Relaxed structures from a DFT study of an O vacancy near the interface of SiO2 on the polar faces of 4H-SiC

They can include metastable forms and reference structures, such as a clean host or a free molecule. Learned potentials proposed many of the starting structures, and made any amorphous part.

A periodic cell (C91H8O62Si120, charge +1, net moment 1 μB), relaxed in r2SCAN:
281
Lattice="11.0972 0 0 -0.4268 11.089 0 -0.8096 0.6209 25.9901" pbc="T T T"
C 4.063 4.632 0.495
C 4.942 1.629 0.635
C 3.171 7.624 0.615
C 7.965 1.042 0.729
C 0.97 5.298 0.714
C 6.161 6.863 0.693
C 8.282 9.028 0.697
C 2.322 10.564 0.748
C 10.854 0.113 0.756
C 1.888 2.383 0.75
C 10.014 3.051 0.779
C 7.034 3.89 0.773
C 9.189 6.065 0.8
C 0.187 8.291 0.795
C 5.305 9.815 0.776
Si 3.631 2.897 1.22
Si 2.756 5.856 1.161
Si 6.595 2.176 1.344
Si 5.737 5.132 1.287
Si 7.853 7.328 1.346
Si 4.877 8.086 1.323
Si 1.9 8.823 1.332
Si 7.033 10.323 1.261
Si 1.461 0.663 1.371
Si 0.604 3.578 1.378
Si 8.737 4.317 1.384
Si -0.223 6.593 1.431
Si 9.984 9.504 1.372
Si 4.036 11.045 1.354
Si 9.635 1.366 1.49
C 2.75 5.845 3.12
C 6.595 2.154 3.232
C 3.621 2.9 3.155
C 5.727 5.114 3.191
C 7.877 7.321 3.23
C 4.878 8.074 3.211
C 1.906 8.809 3.225
C 7.035 10.315 3.186
C 4.035 11.039 3.236
C 1.469 0.672 3.255
C 9.602 1.391 3.327
C 0.619 3.612 3.258
C 8.735 4.36 3.258
C -0.221 6.575 3.283
C 10.001 9.525 3.255
Si 5.307 3.391 3.84
Si 2.34 4.129 3.817
Si 4.447 6.345 3.821
Si 1.498 7.079 3.848
Si 6.589 8.576 3.833
Si 6.169 0.433 3.859
Si 3.184 1.183 3.853
Si 0.209 1.9 3.918
Si 8.297 2.637 3.889
Si 10.443 4.848 3.889
Si 7.435 5.598 3.853
Si 9.58 7.811 3.888
Si 3.606 9.312 3.862
Si 0.619 10.032 3.877
Si 8.724 10.756 3.896
C 5.31 3.387 5.743
C 2.341 4.131 5.733
C 7.439 5.602 5.746
C 4.451 6.349 5.727
C 1.491 7.08 5.746
C 6.587 8.572 5.735
C 6.167 0.423 5.754
C 3.182 1.179 5.759
C 0.198 1.904 5.795
C 8.294 2.638 5.771
C 10.44 4.856 5.77
C 9.582 7.813 5.771
C 3.605 9.31 5.759
C 0.62 10.036 5.774
C 8.722 10.761 5.779
Si 1.48 0.675 6.407
Si 9.577 1.403 6.391
Si 6.583 2.144 6.383
Si 3.61 2.898 6.39
Si 0.637 3.635 6.386
Si 8.725 4.367 6.378
Si 5.727 5.117 6.365
Si 2.76 5.849 6.385
Si -0.218 6.584 6.376
Si 7.862 7.333 6.367
Si 4.882 8.073 6.374
Si 1.906 8.804 6.393
Si 10.009 9.538 6.403
Si 7.013 10.284 6.4
Si 4.035 11.032 6.394
C 7.855 7.344 8.244
C 1.473 0.683 8.297
C 9.57 1.404 8.266
C 6.574 2.139 8.268
C 3.607 2.898 8.291
C 0.638 3.64 8.266
C 8.725 4.369 8.256
C 5.72 5.124 8.25
C 2.753 5.854 8.285
C -0.218 6.593 8.254
C 4.881 8.076 8.27
C 1.902 8.809 8.284
C 10.005 9.547 8.288
C 7.008 10.293 8.292
C 4.029 11.033 8.292
Si 9.158 6.125 8.839
Si 7.868 0.93 8.93
Si 1.904 2.413 8.937
Si 10.034 3.119 8.867
Si 6.986 3.87 8.852
Si 4.029 4.62 8.93
Si 1.048 5.357 8.924
Si 6.157 6.843 8.903
Si 3.184 7.577 8.927
Si 0.194 8.312 8.913
Si 8.29 9.057 8.913
Si 5.303 9.795 8.933
Si 2.326 10.534 8.926
Si -0.669 11.278 8.92
Si 4.876 1.664 8.953
C 10.043 3.111 10.731
C 6.973 3.867 10.703
C 9.152 6.135 10.688
C 7.868 0.941 10.842
C 1.896 2.426 10.844
C 4.028 4.626 10.837
C 1.043 5.357 10.835
C 6.152 6.848 10.802
C 3.184 7.584 10.832
C 0.186 8.31 10.803
C 8.284 9.06 10.806
C 5.299 9.801 10.837
C 2.316 10.54 10.813
C -0.679 11.291 10.81
C 4.868 1.668 10.883
Si 8.718 4.374 11.127
Si 1.459 0.693 11.428
Si 5.757 5.112 11.417
Si -0.268 6.577 11.418
Si 7.868 7.317 11.408
Si 1.889 8.816 11.439
Si 9.999 9.559 11.41
Si 9.576 1.443 11.48
Si 6.591 2.186 11.476
Si 3.586 2.922 11.525
Si 0.594 3.639 11.488
Si 2.754 5.862 11.476
Si 4.885 8.084 11.492
Si 7.008 10.297 11.46
Si 4.008 11.015 11.498
C 8.728 4.353 12.851
C 1.464 0.692 13.282
C 5.8 5.101 13.299
C -0.295 6.548 13.317
C 7.887 7.286 13.3
C 1.87 8.813 13.312
C 10 9.573 13.274
C 7.008 10.297 13.346
C 6.602 2.202 13.409
C 0.555 3.643 13.449
C 2.774 5.882 13.376
C 4.899 8.084 13.441
C 4.003 10.999 13.411
C 9.575 1.469 13.459
C 3.561 2.946 13.486
Si 7.621 5.457 13.828
Si 8.339 2.898 13.915
Si 10.18 4.812 13.886
Si 1.41 7.094 13.92
Si 9.583 7.831 13.863
Si 0.6 10.055 13.889
Si 6.15 0.448 13.978
Si 3.152 1.168 13.978
Si 0.219 1.885 14.034
Si 5.32 3.437 14.001
Si 4.539 6.329 13.957
Si 6.648 8.545 13.99
Si 8.715 10.793 13.955
Si 2.229 4.236 14.091
Si 3.531 9.248 14.096
C 8.699 4.43 15.178
H 1.261 7.172 15.366
O 9.534 7.959 15.489
O 0.652 10.197 15.532
O 6.016 0.457 15.585
O 2.957 1.029 15.606
O 5.424 3.657 15.635
O 4.776 6.217 15.584
O 6.984 8.569 15.617
O 8.725 10.529 15.584
O 0.441 1.645 15.693
O 1.971 4.595 15.697
O 3.278 9.02 15.726
Si 1.545 0.512 16.236
Si 8.483 9.016 16.154
H 8.677 4.471 16.264
Si 5.136 4.962 16.56
Si 6.232 0.726 17.148
H 10.403 1.7 17.108
Si 2.335 5.265 17.152
O 2.317 6.896 17.212
O 7.443 1.784 17.289
Si 2.912 8.435 17.25
O 3.822 4.715 17.464
O 6.256 5.268 17.675
O 8.785 8.936 17.711
O 4.894 1.363 17.812
O 6.157 10.362 17.784
O 1.31 11.326 17.809
O 10.003 1.458 17.955
O 4.371 8.34 17.964
Si 8.602 2.115 18.372
O 1.439 4.649 18.353
O 8.745 3.732 18.505
Si 5.627 9.089 18.642
O 8.953 6.42 18.678
Si 1.614 10.021 18.782
Si 8.392 7.926 18.91
O 6.771 7.982 18.933
Si 4.499 2.185 19.159
O 2.94 2.611 19.163
Si 5.867 5.004 19.271
O 5.445 3.45 19.398
Si 8.701 5.026 19.48
O 0.185 9.74 19.535
Si 1.852 3.703 19.622
O 8.123 1.417 19.754
H 4.839 5.908 19.774
O 2.655 10.339 20.028
O 7.227 5.17 20.134
O 5.185 9.684 20.062
O 0.51 2.974 20.166
O 9.043 8.52 20.252
O 4.788 1.183 20.384
O 9.779 4.819 20.661
Si -0.94 9.601 20.709
Si 4.113 10.707 20.678
O 2.435 4.597 20.875
O 9.345 10.944 21.142
Si 8.699 1.08 21.222
Si -0.526 3.548 21.285
O 9.534 2.393 21.709
O 1.057 6.648 21.743
O -0.203 8.993 22.024
O 7.392 0.806 22.177
Si 1.647 5.194 22.167
O 4.501 10.624 22.255
O 0.405 4.165 22.489
Si 0.212 7.615 22.728
Si 5.638 11.482 23.05
O 9.973 6.793 23.191
O 2.525 5.464 23.506
O 5.255 1.563 23.799
O 1.157 7.901 24.023
O 8.826 4.466 24.099
O 4.159 3.697 24.23
O 9.763 2.038 24.316
O 5.082 5.994 24.304
O 3.944 8.188 24.264
O 6.691 8.24 24.279
O 2.383 10.113 24.328
O 8.72 10.375 24.327
O 6.164 10.649 24.324
O 0.007 11.256 24.325
O 2.648 1.582 24.354
Si 9.592 5.88 24.456
Si 3.688 5.165 24.593
Si 4.11 2.192 24.726
Si 2.443 8.557 24.748
Si 5.326 7.515 24.81
Si 7.327 9.668 24.83
Si 1.509 11.327 24.89
Si 9.637 11.631 24.877
Si 8.795 3.126 25.039
O 7.443 2.144 25.327
O -0.096 5.675 25.284
O 8.562 6.773 25.353
H 0.994 3.015 25.645
H 6.254 4.497 25.668
H -0.644 8.865 25.689
H 4.463 10.446 25.673

A periodic cell (C91H8O62Si120, charge +2), relaxed in HSE06:
281
Lattice="11.0972 0 0 -0.4268 11.089 0 -0.8096 0.6209 25.9901" pbc="T T T"
C 4.062 4.638 0.504
C 3.174 7.636 0.62
C 7.967 1.06 0.721
C 4.926 1.641 0.666
C 0.979 5.312 0.719
C 6.161 6.868 0.703
C 8.279 9.033 0.717
C 10.855 0.118 0.781
C 1.887 2.388 0.771
C 10.018 3.064 0.79
C 7.035 3.898 0.778
C 9.191 6.075 0.802
C 0.188 8.295 0.808
C 5.308 9.826 0.787
C 2.317 10.567 0.77
Si 3.624 2.905 1.249
Si 2.758 5.861 1.169
Si 5.741 5.134 1.295
Si 4.882 8.093 1.333
Si 1.899 8.823 1.347
Si 7.038 10.335 1.271
Si 1.461 0.669 1.394
Si 6.6 2.183 1.351
Si 0.611 3.589 1.386
Si 8.74 4.328 1.39
Si -0.22 6.59 1.438
Si 7.859 7.323 1.354
Si 9.988 9.502 1.387
Si 4.035 11.046 1.372
Si 9.635 1.374 1.497
C 2.759 5.846 3.12
C 6.6 2.152 3.235
C 3.625 2.901 3.167
C 5.733 5.112 3.193
C 7.883 7.319 3.233
C 4.884 8.073 3.215
C 1.913 8.806 3.232
C 7.041 10.316 3.189
C 4.04 11.037 3.246
C 1.475 0.67 3.268
C 9.607 1.391 3.33
C 0.625 3.613 3.262
C 8.741 4.359 3.261
C -0.215 6.572 3.289
C 10.007 9.522 3.263
Si 5.316 3.387 3.837
Si 2.347 4.128 3.817
Si 7.444 5.594 3.848
Si 4.455 6.342 3.816
Si 1.505 7.072 3.844
Si 6.599 8.573 3.827
Si 6.178 0.43 3.856
Si 3.191 1.18 3.856
Si 0.216 1.898 3.916
Si 8.304 2.635 3.884
Si 10.45 4.845 3.887
Si 9.589 7.804 3.883
Si 3.614 9.307 3.861
Si 0.626 10.026 3.877
Si 8.733 10.752 3.893
C 6.179 0.413 5.749
C 5.322 3.376 5.738
C 2.352 4.122 5.728
C 7.45 5.591 5.74
C 4.463 6.339 5.72
C 1.504 7.069 5.741
C 6.6 8.562 5.727
C 3.193 1.169 5.757
C 0.21 1.894 5.79
C 8.305 2.628 5.765
C 10.451 4.845 5.767
C 9.595 7.803 5.765
C 3.617 9.3 5.755
C 0.632 10.025 5.771
C 8.734 10.751 5.773
Si 5.738 5.105 6.344
Si 7.875 7.323 6.346
Si 1.491 0.664 6.391
Si 9.588 1.39 6.372
Si 6.595 2.134 6.365
Si 3.622 2.889 6.374
Si 0.65 3.624 6.368
Si 8.736 4.356 6.36
Si 2.773 5.838 6.367
Si -0.205 6.574 6.357
Si 4.895 8.062 6.354
Si 1.918 8.793 6.376
Si 10.021 9.527 6.386
Si 7.026 10.273 6.38
Si 4.046 11.022 6.376
C 9.589 1.382 8.248
C 8.742 4.349 8.244
C 5.738 5.102 8.232
C -0.197 6.574 8.237
C 7.877 7.326 8.226
C 1.492 0.662 8.286
C 6.593 2.12 8.253
C 3.626 2.878 8.279
C 0.657 3.619 8.251
C 2.772 5.832 8.271
C 4.899 8.056 8.254
C 1.919 8.789 8.271
C 10.025 9.528 8.275
C 7.027 10.273 8.275
C 4.046 11.014 8.277
Si 10.051 3.096 8.83
Si 7.003 3.851 8.821
Si 9.178 6.106 8.806
Si 7.887 0.91 8.895
Si 4.895 1.643 8.921
Si 1.922 2.391 8.907
Si 4.047 4.599 8.898
Si 1.065 5.337 8.891
Si 6.181 6.82 8.857
Si 3.199 7.556 8.89
Si 0.211 8.292 8.884
Si 8.31 9.04 8.884
Si 5.322 9.778 8.895
Si 2.345 10.514 8.899
Si -0.651 11.258 8.892
C 10.063 3.079 10.695
C 6.994 3.838 10.682
C 9.183 6.107 10.659
C 7.892 0.912 10.81
C 1.922 2.393 10.822
C 4.054 4.596 10.819
C 1.066 5.326 10.81
C 6.189 6.813 10.755
C 3.206 7.551 10.803
C 0.21 8.281 10.783
C 8.311 9.036 10.786
C 5.325 9.773 10.806
C 2.344 10.509 10.797
C -0.653 11.261 10.791
C 4.894 1.637 10.861
Si 8.748 4.343 11.072
Si 1.487 0.658 11.393
Si 9.6 1.411 11.43
Si 6.621 2.149 11.426
Si 0.612 3.601 11.427
Si 5.786 5.087 11.361
Si 2.774 5.827 11.42
Si -0.239 6.547 11.379
Si 7.904 7.286 11.352
Si 4.925 8.039 11.393
Si 1.912 8.784 11.395
Si 10.03 9.53 11.378
Si 7.034 10.272 11.413
Si 3.613 2.883 11.476
Si 4.039 10.984 11.455
C 8.754 4.324 12.8
C 7.925 7.251 13.249
C 1.494 0.652 13.262
C 5.833 5.08 13.284
C -0.261 6.511 13.294
C 4.955 8.021 13.332
C 1.904 8.773 13.285
C 10.038 9.539 13.257
C 7.03 10.27 13.312
C 9.593 1.432 13.418
C 6.639 2.162 13.368
C 0.568 3.595 13.38
C 2.794 5.834 13.358
C 4.043 10.956 13.4
C 3.598 2.9 13.467
Si 10.212 4.772 13.826
Si 7.672 5.428 13.778
Si 4.553 6.288 13.814
Si 9.614 7.794 13.821
Si 8.376 2.865 13.854
Si 5.369 3.394 13.914
Si 1.433 7.057 13.892
Si 6.689 8.508 13.892
Si 3.607 9.175 13.939
Si 0.64 10.019 13.873
Si 8.743 10.754 13.909
Si 6.187 0.421 13.964
Si 3.175 1.118 13.954
Si 0.232 1.844 13.969
Si 2.235 4.158 14.002
C 8.743 4.392 15.121
H 1.328 7.132 15.353
O 5.601 3.669 15.546
O 9.523 7.905 15.453
O 6.952 8.518 15.539
O 0.718 10.16 15.533
O 8.717 10.474 15.541
O 6.052 0.49 15.596
O 2.966 0.998 15.596
O 0.426 1.612 15.643
O 1.888 4.453 15.621
O 3.543 8.698 15.564
O 4.714 6.245 15.684
Si 8.452 8.956 16.071
Si 1.534 0.506 16.184
H 8.735 4.435 16.207
Si 5.16 4.792 16.563
Si 3.852 7.506 16.579
H 10.268 1.768 16.987
Si 2.362 4.974 17.062
O 2.625 6.596 17.145
Si 6.142 0.773 17.164
O 3.81 4.303 17.269
O 7.332 1.821 17.442
O 8.645 8.884 17.634
O 4.773 1.496 17.758
O 6.103 5.195 17.787
O 4.785 8.007 17.759
O 1.246 11.443 17.806
O 9.96 1.62 17.891
O 5.945 10.432 17.896
O 1.527 4.401 18.323
Si 8.563 2.185 18.431
O 8.642 3.81 18.591
Si 5.588 9.073 18.692
O 8.768 6.524 18.93
Si 8.434 8.108 19.014
Si 4.4 2.109 19.195
O 6.858 8.319 19.336
O 2.626 2.137 19.445
Si 5.651 5.009 19.382
Si 1.356 11.486 19.4
O 4.911 3.565 19.554
Si 8.527 5.07 19.608
Si 1.71 3.607 19.72
O 8.216 1.438 19.821
H 4.711 6.045 19.794
O 4.622 9.458 19.905
O 9.412 8.852 20.037
O 0.001 11.008 20.085
O 0.313 3.009 20.214
O 7.019 5.046 20.221
O 4.979 1.101 20.279
O 2.486 10.746 20.252
Si 4.059 10.71 20.718
O 9.614 4.874 20.777
O 2.364 4.515 20.883
Si -0.959 9.964 20.943
Si 8.565 1.188 21.377
Si -0.663 3.632 21.399
O 9.016 10.931 21.571
O 1.053 6.665 21.728
O 9.435 2.473 21.831
O -0.114 9.085 22.005
O 7.197 1.048 22.214
Si 1.625 5.219 22.196
O 4.563 10.593 22.225
O 0.364 4.218 22.511
Si 0.24 7.673 22.726
Si 5.581 11.514 23.125
O 10.002 6.864 23.208
O 2.543 5.456 23.486
O 5.109 1.498 23.862
O 1.213 7.938 23.985
O 8.882 4.486 24.101
O 4.151 3.701 24.238
O 9.766 2.04 24.349
O 5.06 6.017 24.3
O 3.962 8.233 24.272
O 6.686 8.256 24.289
O 2.389 10.158 24.34
O 6.19 10.663 24.32
O -0.008 11.244 24.339
O 2.564 1.634 24.398
O 8.72 10.379 24.37
Si 9.616 5.92 24.476
Si 3.69 5.172 24.618
Si 4.03 2.219 24.792
Si 5.325 7.53 24.831
Si 2.467 8.6 24.768
Si 7.332 9.668 24.863
Si 1.484 11.342 24.927
Si 9.634 11.635 24.919
Si 8.806 3.146 25.06
O 7.441 2.174 25.332
O -0.074 5.712 25.289
O 8.562 6.779 25.358
H 0.998 3.013 25.668
H 6.256 4.503 25.674
H -0.644 8.872 25.703
H 4.462 10.46 25.686

A periodic cell (C91H8O62Si120, charge +2), relaxed in HSE06:
281
Lattice="11.0972 0 0 -0.4268 11.089 0 -0.8096 0.6209 25.9901" pbc="T T T"
C 4.05 4.636 0.511
C 3.161 7.63 0.634
C 7.951 1.05 0.735
C 4.914 1.638 0.667
C 0.963 5.302 0.727
C 6.147 6.864 0.711
C 8.263 9.031 0.716
C 10.841 0.114 0.779
C 1.876 2.383 0.774
C 10.004 3.054 0.793
C 7.022 3.892 0.785
C 9.175 6.067 0.812
C 0.174 8.29 0.814
C 5.296 9.821 0.789
C 2.305 10.56 0.772
Si 2.743 5.855 1.177
Si 3.612 2.902 1.252
Si 5.728 5.13 1.302
Si 4.87 8.089 1.341
Si 7.024 10.33 1.281
Si 1.449 0.664 1.395
Si 6.586 2.178 1.359
Si 0.597 3.581 1.393
Si 8.727 4.32 1.398
Si -0.234 6.584 1.443
Si 7.846 7.32 1.359
Si 1.885 8.818 1.354
Si 9.974 9.499 1.389
Si 4.023 11.042 1.373
Si 9.622 1.367 1.505
C 2.746 5.842 3.127
C 6.587 2.15 3.242
C 3.613 2.899 3.172
C 5.722 5.11 3.2
C 7.871 7.317 3.239
C 4.873 8.072 3.222
C 1.9 8.804 3.239
C 7.029 10.313 3.196
C 4.028 11.035 3.249
C 1.462 0.667 3.27
C 9.595 1.388 3.337
C 0.612 3.609 3.268
C 8.729 4.355 3.268
C -0.227 6.569 3.294
C 9.994 9.52 3.266
Si 5.304 3.386 3.844
Si 2.335 4.126 3.822
Si 4.443 6.34 3.822
Si 6.588 8.571 3.834
Si 6.166 0.428 3.862
Si 3.179 1.178 3.859
Si 0.205 1.895 3.922
Si 8.292 2.632 3.891
Si 10.439 4.842 3.893
Si 7.433 5.592 3.854
Si 1.492 7.07 3.85
Si 9.577 7.802 3.888
Si 3.602 9.305 3.866
Si 0.614 10.024 3.882
Si 8.721 10.749 3.899
C 5.311 3.377 5.744
C 2.341 4.122 5.734
C 7.44 5.592 5.747
C 4.452 6.339 5.726
C 1.493 7.069 5.746
C 6.59 8.563 5.734
C 6.169 0.414 5.755
C 3.182 1.17 5.761
C 0.199 1.894 5.797
C 8.295 2.628 5.772
C 10.441 4.845 5.773
C 9.585 7.804 5.77
C 3.606 9.301 5.76
C 0.621 10.026 5.776
C 8.723 10.752 5.779
Si 1.48 0.665 6.396
Si 9.578 1.391 6.379
Si 6.585 2.135 6.371
Si 3.611 2.89 6.379
Si 0.639 3.625 6.375
Si 8.726 4.357 6.367
Si 5.728 5.106 6.351
Si 2.762 5.839 6.373
Si -0.216 6.574 6.363
Si 7.865 7.324 6.352
Si 4.885 8.063 6.359
Si 1.907 8.794 6.38
Si 10.01 9.528 6.391
Si 7.015 10.275 6.386
Si 4.036 11.024 6.381
C 5.729 5.106 8.238
C -0.207 6.577 8.243
C 7.868 7.329 8.231
C 1.482 0.666 8.291
C 9.58 1.386 8.256
C 6.584 2.124 8.259
C 3.616 2.882 8.284
C 0.647 3.623 8.258
C 8.733 4.353 8.252
C 2.762 5.835 8.276
C 4.891 8.059 8.259
C 1.91 8.793 8.275
C 10.015 9.532 8.28
C 7.019 10.277 8.282
C 4.037 11.018 8.281
Si 10.043 3.1 8.839
Si 6.994 3.855 8.829
Si 9.168 6.11 8.813
Si 7.878 0.915 8.904
Si 4.887 1.648 8.925
Si 1.913 2.395 8.914
Si 4.038 4.603 8.903
Si 1.056 5.341 8.897
Si 6.173 6.824 8.864
Si 3.191 7.56 8.893
Si 0.201 8.296 8.887
Si 8.301 9.043 8.889
Si 5.314 9.782 8.899
Si 2.335 10.519 8.9
Si -0.66 11.261 8.899
C 10.056 3.086 10.706
C 6.987 3.846 10.691
C 9.173 6.113 10.667
C 7.884 0.92 10.822
C 1.914 2.4 10.83
C 4.046 4.602 10.825
C 1.057 5.333 10.817
C 6.182 6.819 10.763
C 3.2 7.557 10.805
C 0.199 8.287 10.784
C 8.304 9.041 10.791
C 5.319 9.781 10.808
C 2.335 10.518 10.796
C -0.661 11.267 10.8
C 4.888 1.646 10.862
Si 8.741 4.349 11.082
Si 1.479 0.665 11.398
Si 9.593 1.418 11.441
Si 6.612 2.159 11.437
Si 0.606 3.609 11.439
Si 5.778 5.095 11.37
Si 2.767 5.835 11.424
Si -0.25 6.554 11.384
Si 7.897 7.293 11.363
Si 4.92 8.048 11.397
Si 1.903 8.79 11.387
Si 10.021 9.534 11.384
Si 7.029 10.277 11.418
Si 4.032 10.994 11.449
Si 3.608 2.89 11.481
C 8.747 4.331 12.81
C 1.489 0.66 13.272
C 5.824 5.093 13.294
C -0.273 6.521 13.297
C 7.918 7.26 13.265
C 4.951 8.036 13.334
C 1.896 8.781 13.271
C 10.03 9.545 13.265
C 7.03 10.275 13.315
C 9.588 1.441 13.432
C 6.628 2.177 13.386
C 0.567 3.607 13.401
C 2.787 5.843 13.36
C 4.039 10.97 13.387
C 3.594 2.907 13.466
Si 10.204 4.782 13.836
Si 7.664 5.437 13.788
Si 4.544 6.306 13.819
Si 9.606 7.802 13.839
Si 8.368 2.875 13.868
Si 5.355 3.413 13.936
Si 1.423 7.066 13.882
Si 6.687 8.519 13.911
Si 3.598 9.195 13.917
Si 0.634 10.02 13.865
Si 8.738 10.762 13.921
Si 6.185 0.423 13.955
Si 3.177 1.127 13.95
Si 0.228 1.854 13.979
Si 2.244 4.164 14.015
C 8.735 4.402 15.13
H 1.304 7.15 15.338
O 9.521 7.921 15.476
O 3.51 8.753 15.539
O 0.717 10.151 15.532
O 6.066 0.44 15.58
O 2.976 0.992 15.599
O 5.532 3.717 15.57
O 1.971 4.427 15.645
O 6.959 8.533 15.562
O 8.722 10.486 15.556
O 0.435 1.61 15.66
O 4.686 6.297 15.674
Si 8.457 8.975 16.104
Si 1.543 0.498 16.161
H 8.724 4.445 16.216
Si 3.784 7.545 16.54
Si 5.172 4.874 16.589
Si 6.205 0.754 17.137
H 10.365 1.76 17.065
Si 2.358 5.029 17.085
O 2.541 6.661 17.082
O 7.466 1.732 17.349
O 3.847 4.468 17.393
O 4.889 1.539 17.704
O 6.198 5.312 17.731
O 8.668 8.926 17.681
O 4.66 8.049 17.751
O 1.272 11.383 17.806
O 5.969 10.411 17.891
O 10.05 1.592 17.963
O 1.476 4.527 18.33
Si 8.61 2.149 18.41
O 8.657 3.775 18.526
Si 5.534 9.064 18.659
O 8.863 6.493 18.757
Si 8.358 8.017 18.969
Si 4.52 2.218 19.124
O 6.761 8.176 19.207
O 2.913 2.498 19.289
Si 5.835 5.054 19.349
Si 1.201 11.006 19.324
O 5.36 3.521 19.477
Si 8.664 5.064 19.511
Si 1.857 3.683 19.679
O 8.201 1.433 19.801
H 4.81 5.983 19.813
O 4.58 9.494 19.879
O -0.155 10.507 19.882
O 4.952 1.121 20.214
O 0.525 2.939 20.223
O 7.198 5.188 20.193
O 9.124 8.645 20.226
O 2.411 10.771 20.29
O 9.807 4.839 20.616
Si 4.047 10.765 20.689
O 2.421 4.648 20.86
Si 9.952 9.769 20.995
Si -0.523 3.594 21.316
Si 8.58 1.216 21.354
O 9.011 10.938 21.542
O 9.521 2.472 21.748
O 1.045 6.703 21.753
O -0.232 9.032 22.082
O 7.224 1.097 22.219
Si 1.657 5.259 22.181
O 4.563 10.65 22.192
O 0.422 4.218 22.48
Si 0.198 7.632 22.782
Si 5.591 11.55 23.109
O 9.969 6.797 23.217
O 2.544 5.504 23.496
O 5.121 1.522 23.865
O 1.16 7.929 24.039
O 8.843 4.457 24.109
O 4.106 3.701 24.234
O 9.73 2.018 24.328
O 5.064 6.003 24.317
O 3.935 8.206 24.279
O 6.665 8.255 24.295
O 2.37 10.136 24.339
O 6.186 10.664 24.286
O -0.018 11.241 24.341
O 2.566 1.611 24.396
O 8.712 10.361 24.368
Si 9.583 5.878 24.495
Si 3.678 5.177 24.623
Si 4.021 2.218 24.791
Si 5.31 7.521 24.839
Si 2.444 8.583 24.784
Si 7.313 9.668 24.86
Si 1.475 11.328 24.928
Si 9.62 11.624 24.916
Si 8.784 3.122 25.065
O 7.423 2.153 25.345
O -0.101 5.684 25.301
O 8.536 6.756 25.367
H 0.987 3.011 25.67
H 6.245 4.499 25.682
H -0.655 8.867 25.71
H 4.454 10.454 25.687
